Relaxed structures: Fm-3m Au(111) on C2/c Bi2Se3O10(110)

18 cells of Au(111) on 2 of Bi2Se3O10(110), with [10-1] along [1-10]; the film is strained by +0.4% and −0.9% in the plane and +0.4% along its normal. The learned potential PET-MAD placed the film on the substrate, for up to three pairs of terminations. DFT then relaxed up to 6 Å on each side of the interface, with the rest of the substrate held and the rest of the film rigid, and the same atoms of each slab alone.

The strained slab of Fm-3m Au(111) alone (Au90), relaxed in r2SCAN+rVV10:
90
Lattice="-3.0391 8.1587 0 -13.0181 -8.1587 0 0 0 23.04" pbc="T T F"
Au -13.374 -7.135 6.782
Au -8.697 -5.322 6.782
Au -11.541 -4.869 6.782
Au -14.387 -4.415 6.782
Au -6.865 -3.055 6.782
Au -9.71 -2.602 6.782
Au -12.555 -2.149 6.782
Au -15.4 -1.696 6.782
Au -2.188 -1.243 6.782
Au -5.033 -0.79 6.782
Au -7.878 -0.336 6.782
Au -10.723 0.117 6.782
Au -13.568 0.57 6.782
Au -3.201 1.477 6.782
Au -6.046 1.93 6.782
Au -8.891 2.384 6.782
Au -4.214 4.197 6.782
Au -7.059 4.65 6.782
Au -11.822 -6.516 9.167
Au -9.99 -4.25 9.167
Au -12.835 -3.796 9.167
Au -5.313 -2.437 9.167
Au -8.159 -1.983 9.167
Au -11.003 -1.53 9.167
Au -13.848 -1.077 9.167
Au -3.482 -0.171 9.167
Au -6.327 0.283 9.167
Au -9.171 0.737 9.167
Au -12.016 1.19 9.167
Au -1.649 2.096 9.167
Au -4.494 2.549 9.167
Au -7.339 3.002 9.167
Au -10.184 3.456 9.167
Au -2.662 4.815 9.167
Au -5.507 5.268 9.167
Au -3.675 7.535 9.167
Au -10.26 -5.888 11.526
Au -13.105 -5.434 11.526
Au -8.428 -3.621 11.526
Au -11.273 -3.168 11.526
Au -14.118 -2.715 11.526
Au -3.751 -1.808 11.526
Au -6.596 -1.355 11.526
Au -9.441 -0.902 11.526
Au -12.286 -0.449 11.526
Au -15.131 0.005 11.526
Au -1.919 0.458 11.526
Au -4.764 0.911 11.526
Au -7.609 1.364 11.526
Au -10.454 1.818 11.526
Au -2.932 3.178 11.526
Au -5.777 3.631 11.526
Au -8.622 4.084 11.526
Au -3.945 5.897 11.526
Au -13.379 -7.09 13.908
Au -8.702 -5.277 13.908
Au -11.547 -4.824 13.908
Au -14.392 -4.37 13.908
Au -6.87 -3.011 13.908
Au -9.715 -2.557 13.908
Au -12.56 -2.104 13.908
Au -15.405 -1.651 13.908
Au -2.193 -1.198 13.908
Au -5.038 -0.744 13.908
Au -7.883 -0.291 13.908
Au -10.728 0.162 13.908
Au -13.573 0.615 13.908
Au -3.206 1.522 13.908
Au -6.051 1.975 13.908
Au -8.896 2.429 13.908
Au -4.219 4.242 13.908
Au -7.064 4.695 13.908
Au -11.822 -6.486 16.348
Au -9.989 -4.219 16.348
Au -12.835 -3.766 16.348
Au -5.312 -2.406 16.348
Au -8.158 -1.953 16.348
Au -11.003 -1.5 16.348
Au -13.848 -1.046 16.348
Au -3.48 -0.14 16.348
Au -6.325 0.313 16.348
Au -9.171 0.767 16.348
Au -12.016 1.22 16.348
Au -1.648 2.126 16.348
Au -4.493 2.58 16.348
Au -7.338 3.033 16.348
Au -10.184 3.486 16.348
Au -2.662 4.846 16.348
Au -5.506 5.299 16.348
Au -3.674 7.565 16.348
